Relaxed structures: Cmcm Nb2B3(010) on Pm-3m TaIr3(110)

6 cells of Nb2B3(010) on 3 of TaIr3(110), with [100] along [1-11]; the film is strained by +1.9% and +1.6% in the plane and −0.7% along its normal. The learned potential PET-MAD placed the film on the substrate, for up to three pairs of terminations. DFT then relaxed up to 6 Å on each side of the interface, with the rest of the substrate held and the rest of the film rigid, and the same atoms of each slab alone.

The interface (72 B, 45 Ir, 48 Nb and 15 Ta atoms), relaxed in r2SCAN+rVV10:
180
Lattice="3.886 5.4956 0 -7.772 5.4956 0 0 0 44.8" pbc="T T F"
Ta 0.001 2.75 6.642
Ta -3.885 2.75 6.642
Ir -3.886 5.491 6.616
Ir 0 5.491 6.616
Ta -3.885 8.246 6.642
Ir -3.886 10.986 6.616
Ir -1.944 1.389 7.794
Ir -1.943 4.103 7.796
Ir 1.943 4.103 7.796
Ir -5.83 6.885 7.794
Ir -1.944 6.885 7.794
Ir -1.943 9.598 7.796
Ir -0.001 2.747 9.232
Ta -3.888 5.496 9.232
Ta -0.002 5.496 9.232
Ta 3.884 5.496 9.232
Ir -3.887 8.242 9.232
Ir -0.001 8.242 9.232
Ir -1.943 1.373 10.615
Ir -1.943 4.12 10.617
Ir 1.943 4.12 10.617
Ir -5.829 6.869 10.615
Ir -1.943 6.869 10.615
Ir -1.943 9.616 10.617
Ir 0 0 11.996
Ta -3.886 2.748 11.996
Ta 0 2.748 11.996
Ir -3.886 5.496 11.996
Ir 0 5.496 11.996
Ta -3.886 8.243 11.996
Ir -1.943 1.374 13.37
Ir -5.829 4.122 13.37
Ir -1.943 4.122 13.37
Ir 1.943 4.122 13.37
Ir -5.829 6.87 13.37
Ir -1.943 6.869 13.37
Ir -0.001 2.748 14.729
Ta -3.887 5.498 14.739
Ta 0.002 5.505 14.771
Ta 3.883 5.49 14.769
Ir -3.886 8.245 14.764
Ir 0 8.242 14.767
Ir -1.95 4.13 16.031
Ir -5.823 6.865 16.035
Ir -1.933 1.385 16.135
Ir 1.931 4.116 16.119
Ir -1.96 6.883 16.114
Ir -1.926 9.604 16.103
Ta -0.005 2.753 17.475
Ir -3.885 5.498 17.521
Ir 0.037 5.539 17.479
Ir 3.854 5.451 17.466
Ta -3.877 2.753 17.607
Ta -3.907 8.24 17.616
Ir -1.936 4.209 18.665
Ir -5.845 6.783 18.674
Ir -5.871 4.217 18.803
Ir -1.902 6.781 18.832
Ir 1.745 4.103 18.89
Ir -1.704 1.394 18.95
Nb -3.931 5.527 20.606
Nb 0.501 6.459 20.756
Nb -4.472 10.1 20.778
Nb 1.229 1.956 20.864
Nb -1.313 3.625 20.882
Nb -1.989 8.285 20.85
B -1.034 1.378 21.552
B -3.626 3.235 21.64
B 0.945 4.196 21.572
B -6.154 5.112 21.603
B -1.71 5.96 21.593
B -4.234 7.831 21.642
B 0.289 0.506 22.481
B -2.347 2.278 22.486
B 2.255 3.293 22.49
B -4.874 4.196 22.487
B -0.377 5.079 22.484
B -2.989 6.872 22.487
Nb -0.045 2.788 23.433
Nb -2.637 4.616 23.406
Nb 1.896 5.538 23.399
Nb -5.227 6.459 23.407
Nb -0.716 7.332 23.415
Nb -3.262 9.234 23.419
B 0.273 0.5 24.298
B -2.319 2.319 24.294
B 2.227 3.257 24.296
B -4.894 4.171 24.297
B -0.365 5.079 24.3
B -2.969 6.9 24.298
B -1.022 1.412 25.18
B -3.607 3.244 25.177
B 0.93 4.165 25.18
B -6.193 5.087 25.186
B -1.67 5.987 25.187
B -4.256 7.828 25.178
Nb 1.25 1.873 26.061
Nb -1.34 3.705 26.061
Nb 3.193 4.621 26.061
Nb -3.931 5.537 26.061
Nb 0.602 6.452 26.061
Nb -1.988 8.284 26.061
B -1.019 1.415 26.968
B -3.609 3.247 26.968
B 0.924 4.162 26.968
B -6.2 5.078 26.968
B -1.666 5.994 26.968
B -4.257 7.826 26.968
B 0.277 0.499 27.932
B -2.314 2.33 27.932
B 2.22 3.246 27.932
B -4.905 4.162 27.932
B -0.371 5.078 27.932
B -2.962 6.91 27.932
Nb -0.047 2.788 28.642
Nb -2.637 4.62 28.642
Nb 1.896 5.536 28.642
Nb -5.228 6.452 28.642
Nb -0.694 7.368 28.642
Nb -3.285 9.2 28.642
Nb 0.277 0.498 30.487
Nb -2.314 2.33 30.487
Nb 2.22 3.246 30.487
Nb -4.905 4.162 30.487
Nb -0.371 5.078 30.487
Nb -2.962 6.91 30.487
B -0.046 2.787 31.197
B -2.637 4.619 31.197
B 1.897 5.535 31.197
B -5.228 6.451 31.197
B -0.694 7.367 31.197
B -3.285 9.199 31.197
B 1.25 1.872 32.161
B -1.341 3.704 32.161
B 3.193 4.62 32.161
B -3.932 5.536 32.161
B 0.602 6.452 32.161
B -1.989 8.284 32.161
Nb -1.016 1.415 33.067
Nb -3.607 3.247 33.067
Nb 0.927 4.163 33.067
Nb -6.198 5.079 33.067
Nb -1.664 5.995 33.067
Nb -4.255 7.826 33.067
B 1.249 1.872 33.936
B -1.342 3.703 33.936
B 3.192 4.619 33.936
B -3.933 5.535 33.936
B 0.601 6.451 33.936
B -1.99 8.283 33.936
B -0.047 2.788 34.823
B -2.638 4.619 34.823
B 1.896 5.535 34.823
B -5.229 6.451 34.823
B -0.695 7.367 34.823
B -3.285 9.199 34.823
Nb 0.278 0.498 35.704
Nb -2.313 2.33 35.704
Nb 2.221 3.246 35.704
Nb -4.903 4.162 35.704
Nb -0.37 5.078 35.704
Nb -2.96 6.91 35.704
B -0.047 2.786 36.608
B -2.638 4.618 36.608
B 1.896 5.534 36.608
B -5.228 6.45 36.608
B -0.694 7.366 36.608
B -3.285 9.198 36.608
B 1.248 1.869 37.547
B -1.342 3.701 37.547
B 3.191 4.617 37.547
B -3.933 5.533 37.547
B 0.601 6.449 37.547
B -1.99 8.281 37.547
Nb -1.017 1.413 38.224
Nb -3.608 3.245 38.224
Nb 0.926 4.161 38.224
Nb -6.198 5.077 38.224
Nb -1.665 5.992 38.224
Nb -4.255 7.824 38.224

The strained slab of Cmcm Nb2B3(010) alone (72 B and 48 Nb atoms), relaxed in r2SCAN+rVV10:
120
Lattice="3.886 5.4956 0 -7.772 5.4956 0 0 0 30.72" pbc="T T F"
Nb 1.245 1.876 6.688
Nb -1.346 3.708 6.688
Nb 3.188 4.625 6.688
Nb -3.936 5.54 6.688
Nb 0.597 6.456 6.688
Nb -1.993 8.288 6.688
B -1.022 1.419 7.333
B -3.613 3.25 7.333
B 0.921 4.166 7.333
B -6.203 5.082 7.333
B -1.67 5.998 7.333
B -4.26 7.83 7.333
B 0.273 0.503 8.26
B -2.317 2.335 8.259
B 2.216 3.25 8.259
B -4.908 4.167 8.259
B -0.374 5.082 8.259
B -2.965 6.914 8.259
Nb -0.05 2.793 9.206
Nb -2.641 4.625 9.206
Nb 1.892 5.54 9.206
Nb -5.232 6.456 9.206
Nb -0.698 7.372 9.206
Nb -3.289 9.204 9.206
B 0.273 0.503 10.092
B -2.317 2.335 10.092
B 2.216 3.251 10.092
B -4.908 4.167 10.092
B -0.374 5.082 10.092
B -2.965 6.914 10.092
B -1.022 1.419 10.97
B -3.613 3.251 10.97
B 0.921 4.166 10.97
B -6.203 5.082 10.97
B -1.67 5.998 10.97
B -4.26 7.83 10.97
Nb 1.245 1.877 11.857
Nb -1.345 3.709 11.857
Nb 3.188 4.625 11.857
Nb -3.936 5.54 11.857
Nb 0.598 6.456 11.857
Nb -1.993 8.288 11.857
B -1.023 1.419 12.764
B -3.614 3.25 12.764
B 0.92 4.166 12.764
B -6.205 5.082 12.764
B -1.671 5.998 12.764
B -4.262 7.83 12.764
B 0.272 0.502 13.728
B -2.319 2.334 13.728
B 2.215 3.25 13.728
B -4.91 4.166 13.728
B -0.376 5.082 13.728
B -2.967 6.914 13.728
Nb -0.051 2.792 14.438
Nb -2.642 4.624 14.438
Nb 1.891 5.54 14.438
Nb -5.233 6.456 14.438
Nb -0.699 7.372 14.438
Nb -3.29 9.204 14.438
Nb 0.272 0.502 16.283
Nb -2.319 2.334 16.283
Nb 2.215 3.25 16.283
Nb -4.91 4.166 16.283
Nb -0.376 5.082 16.283
Nb -2.967 6.914 16.283
B -0.051 2.791 16.993
B -2.642 4.623 16.993
B 1.892 5.539 16.993
B -5.232 6.455 16.993
B -0.699 7.371 16.993
B -3.289 9.203 16.993
B 1.245 1.876 17.957
B -1.346 3.708 17.957
B 3.188 4.624 17.957
B -3.937 5.54 17.957
B 0.597 6.456 17.957
B -1.994 8.288 17.957
Nb -1.021 1.419 18.863
Nb -3.612 3.251 18.863
Nb 0.922 4.167 18.863
Nb -6.203 5.083 18.863
Nb -1.669 5.999 18.863
Nb -4.26 7.83 18.863
B 1.244 1.875 19.732
B -1.347 3.707 19.732
B 3.187 4.623 19.732
B -3.938 5.539 19.732
B 0.596 6.455 19.732
B -1.995 8.287 19.732
B -0.052 2.791 20.619
B -2.643 4.623 20.619
B 1.891 5.539 20.619
B -5.233 6.455 20.619
B -0.7 7.371 20.619
B -3.29 9.203 20.619
Nb 0.273 0.502 21.5
Nb -2.317 2.334 21.5
Nb 2.216 3.25 21.5
Nb -4.908 4.166 21.5
Nb -0.374 5.081 21.5
Nb -2.965 6.913 21.5
B -0.052 2.79 22.404
B -2.642 4.622 22.404
B 1.891 5.538 22.404
B -5.233 6.454 22.404
B -0.699 7.37 22.404
B -3.29 9.202 22.404
B 1.244 1.873 23.343
B -1.347 3.705 23.343
B 3.187 4.621 23.343
B -3.938 5.537 23.343
B 0.596 6.453 23.343
B -1.995 8.285 23.343
Nb -1.022 1.417 24.02
Nb -3.612 3.249 24.02
Nb 0.921 4.164 24.02
Nb -6.203 5.08 24.02
Nb -1.669 5.996 24.02
Nb -4.26 7.828 24.02

The interface (72 B, 45 Ir, 48 Nb and 15 Ta atoms), relaxed in r2SCAN+rVV10:
180
Lattice="3.886 5.4956 0 -7.772 5.4956 0 0 0 44.8" pbc="T T F"
Ir -5.826 4.144 6.544
Ir -1.94 4.144 6.544
Ir 1.946 4.144 6.544
Ir -5.829 6.852 6.546
Ir -1.943 6.852 6.546
Ir 1.943 6.852 6.546
Ta 0.001 0.003 7.719
Ta -3.885 5.498 7.719
Ta 0.001 5.498 7.719
Ir -3.883 2.749 7.828
Ir 0.003 2.749 7.828
Ir -3.883 8.245 7.828
Ir -1.941 1.372 9.185
Ir -1.944 4.121 9.186
Ir 1.942 4.121 9.186
Ir -5.827 6.868 9.185
Ir -1.941 6.868 9.185
Ir -1.944 9.617 9.186
Ir 0 0.001 10.544
Ta -3.887 2.749 10.527
Ta -0.001 2.749 10.527
Ir -3.886 5.496 10.544
Ir 0 5.496 10.544
Ta -3.887 8.245 10.527
Ir -1.943 1.374 11.92
Ir -5.829 4.122 11.92
Ir -1.943 4.122 11.92
Ir 1.943 4.122 11.92
Ir -5.829 6.87 11.92
Ir -1.943 6.869 11.92
Ta 0 0 13.294
Ir -3.886 2.748 13.294
Ir 0 2.748 13.294
Ta -3.886 5.496 13.294
Ta 0 5.496 13.294
Ir -3.886 8.243 13.294
Ir -1.948 1.379 14.672
Ir -1.943 4.128 14.695
Ir 1.938 4.125 14.671
Ir -5.824 6.865 14.672
Ir -1.944 6.864 14.695
Ir -1.939 9.613 14.674
Ta -3.888 2.749 15.947
Ta -0.015 2.762 15.996
Ir 3.885 5.495 15.996
Ta -3.868 8.227 15.997
Ir -3.882 5.487 16.078
Ir -0.006 5.505 16.075
Ir 1.937 4.109 17.415
Ir -5.829 6.882 17.413
Ir -1.937 1.397 17.47
Ir -1.951 9.598 17.486
Ir -1.911 4.154 17.553
Ir -1.975 6.839 17.557
Ir -3.885 2.748 18.616
Ta 3.882 5.495 18.63
Ir 0.049 2.726 18.704
Ir -3.95 8.267 18.703
Ta -3.994 5.443 18.815
Ta 0.127 5.551 18.813
Nb -1.919 5.491 20.843
Nb -1.298 1.019 20.881
Nb -3.857 2.745 20.947
Nb 0.722 3.64 20.92
Nb -4.538 7.343 20.932
Nb -2.532 9.968 20.87
B -4.188 5.045 21.59
B 0.358 5.938 21.588
B -1.577 3.241 21.72
B -6.783 6.829 21.697
B -2.251 7.743 21.723
B -4.814 9.653 21.696
B -0.284 2.293 22.584
B -2.873 4.15 22.573
B 1.666 5.059 22.551
B -5.494 5.925 22.553
B -0.955 6.832 22.572
B -3.539 8.695 22.586
Nb -2.558 1.824 23.484
Nb -5.156 3.666 23.483
Nb -0.615 4.584 23.491
Nb -7.743 5.493 23.495
Nb -3.212 6.399 23.494
Nb -5.8 8.241 23.526
B -0.296 2.286 24.385
B -2.885 4.126 24.379
B 1.649 5.044 24.375
B -5.477 5.941 24.376
B -0.942 6.858 24.379
B -3.531 8.699 24.386
B -1.594 3.203 25.26
B -4.182 5.032 25.266
B 0.355 5.952 25.265
B -6.773 6.861 25.265
B -2.233 7.782 25.26
B -4.827 9.62 25.265
Nb -1.266 0.913 26.146
Nb -3.856 2.745 26.146
Nb 0.677 3.661 26.146
Nb -6.447 4.577 26.146
Nb -1.913 5.493 26.146
Nb -4.504 7.325 26.146
B -1.591 3.203 27.053
B -4.182 5.034 27.053
B 0.352 5.95 27.053
B -6.773 6.866 27.053
B -2.239 7.782 27.053
B -4.83 9.614 27.053
B -0.296 2.287 28.017
B -2.887 4.119 28.017
B 1.647 5.034 28.017
B -5.478 5.95 28.017
B -0.944 6.866 28.017
B -3.535 8.698 28.017
Nb -2.563 1.829 28.727
Nb -5.153 3.661 28.727
Nb -0.619 4.577 28.727
Nb -7.744 5.492 28.727
Nb -3.21 6.408 28.727
Nb -5.801 8.24 28.727
Nb -0.296 2.286 30.571
Nb -2.887 4.118 30.571
Nb 1.647 5.034 30.571
Nb -5.478 5.95 30.571
Nb -0.944 6.866 30.571
Nb -3.535 8.698 30.571
B -2.562 1.827 31.282
B -5.153 3.659 31.282
B -0.619 4.575 31.282
B -7.744 5.491 31.282
B -3.21 6.407 31.282
B -5.801 8.239 31.282
B -1.266 0.912 32.246
B -3.857 2.744 32.246
B 0.677 3.66 32.246
B -6.448 4.576 32.246
B -1.914 5.492 32.246
B -4.505 7.324 32.246
Nb -1.589 3.203 33.152
Nb -4.18 5.035 33.152
Nb 0.354 5.951 33.152
Nb -6.771 6.867 33.152
Nb -2.237 7.783 33.152
Nb -4.828 9.615 33.152
B -1.267 0.912 34.02
B -3.858 2.744 34.02
B 0.676 3.66 34.02
B -6.449 4.576 34.02
B -1.915 5.492 34.02
B -4.506 7.323 34.02
B -2.563 1.828 34.908
B -5.154 3.66 34.908
B -0.62 4.576 34.908
B -7.744 5.492 34.908
B -3.211 6.408 34.908
B -5.801 8.239 34.908
Nb -0.295 2.286 35.789
Nb -2.885 4.118 35.789
Nb 1.648 5.034 35.789
Nb -5.476 5.95 35.789
Nb -0.942 6.866 35.789
Nb -3.533 8.697 35.789
B -2.563 1.826 36.693
B -5.153 3.658 36.693
B -0.62 4.574 36.693
B -7.744 5.49 36.693
B -3.21 6.406 36.693
B -5.801 8.238 36.693
B -1.267 0.91 37.632
B -3.858 2.742 37.632
B 0.676 3.658 37.632
B -6.449 4.574 37.632
B -1.915 5.489 37.632
B -4.506 7.321 37.632
Nb -1.59 3.201 38.309
Nb -4.181 5.033 38.309
Nb 0.353 5.949 38.309
Nb -6.771 6.865 38.309
Nb -2.238 7.78 38.309
Nb -4.828 9.612 38.309
